Relaxed structures: I4/mmm Hf3Te2(001) on Fm-3m AcH2(111)

8 cells of Hf3Te2(001) on 7 of AcH2(111), with [100] along [1-21]; the film is strained by −0.8% and −1.8% in the plane and +0.9% along its normal. The learned potential PET-MAD placed the film on the substrate, for up to three pairs of terminations. DFT then relaxed up to 6 Å on each side of the interface, with the rest of the substrate held and the rest of the film rigid, and the same atoms of each slab alone.

The strained slab of I4/mmm Hf3Te2(001) alone (48 Hf and 32 Te atoms), relaxed in r2SCAN+rVV10:
80
Lattice="0 7.2276 0 -14.6049 -3.6138 0 0 0 28.8" pbc="T T F"
Te -13.506 -1.42 6.736
Te -9.855 -1.419 6.736
Te -6.204 -1.419 6.736
Te -13.506 2.194 6.736
Te -9.855 2.194 6.736
Te -6.204 2.194 6.736
Te -2.553 2.194 6.736
Te -2.553 5.808 6.736
Hf -11.681 0.388 8.089
Hf -8.029 0.388 8.089
Hf -4.378 0.388 8.089
Hf -0.727 0.388 8.089
Hf -11.681 4.001 8.089
Hf -8.029 4.001 8.089
Hf -4.378 4.001 8.089
Hf -0.727 4.001 8.089
Hf -13.506 -1.42 9.794
Hf -9.855 -1.419 9.794
Hf -6.204 -1.419 9.794
Hf -13.506 2.194 9.794
Hf -9.855 2.194 9.794
Hf -6.204 2.194 9.794
Hf -2.552 2.194 9.794
Hf -2.552 5.808 9.794
Hf -11.681 0.388 11.518
Hf -8.03 0.388 11.518
Hf -4.379 0.388 11.518
Hf -0.727 0.388 11.518
Hf -11.681 4.002 11.518
Hf -8.03 4.002 11.518
Hf -4.379 4.002 11.518
Hf -0.727 4.002 11.518
Te -13.507 -1.419 12.85
Te -9.856 -1.419 12.85
Te -6.205 -1.419 12.85
Te -13.507 2.195 12.85
Te -9.856 2.195 12.85
Te -6.205 2.195 12.85
Te -2.553 2.195 12.85
Te -2.553 5.808 12.85
Te -11.681 0.388 15.951
Te -8.03 0.388 15.951
Te -4.379 0.388 15.951
Te -0.728 0.388 15.951
Te -11.681 4.002 15.951
Te -8.03 4.002 15.951
Te -4.379 4.002 15.951
Te -0.728 4.002 15.951
Hf -13.507 -1.419 17.283
Hf -9.855 -1.419 17.283
Hf -6.204 -1.419 17.283
Hf -13.507 2.195 17.283
Hf -9.855 2.195 17.283
Hf -6.204 2.195 17.283
Hf -2.553 2.195 17.283
Hf -2.553 5.809 17.283
Hf -11.679 0.386 19
Hf -8.027 0.386 19
Hf -4.376 0.386 19
Hf -0.725 0.386 19
Hf -11.679 4 19
Hf -8.027 4 19
Hf -4.376 4 19
Hf -0.725 4 19
Hf -13.505 -1.42 20.7
Hf -9.854 -1.42 20.7
Hf -6.203 -1.42 20.7
Hf -13.505 2.193 20.7
Hf -9.854 2.193 20.7
Hf -6.203 2.193 20.7
Hf -2.551 2.193 20.7
Hf -2.551 5.807 20.7
Te -11.677 0.387 22.036
Te -8.026 0.387 22.036
Te -4.375 0.387 22.036
Te -0.724 0.387 22.036
Te -11.677 4.001 22.036
Te -8.026 4.001 22.036
Te -4.375 4.001 22.036
Te -0.724 4.001 22.036
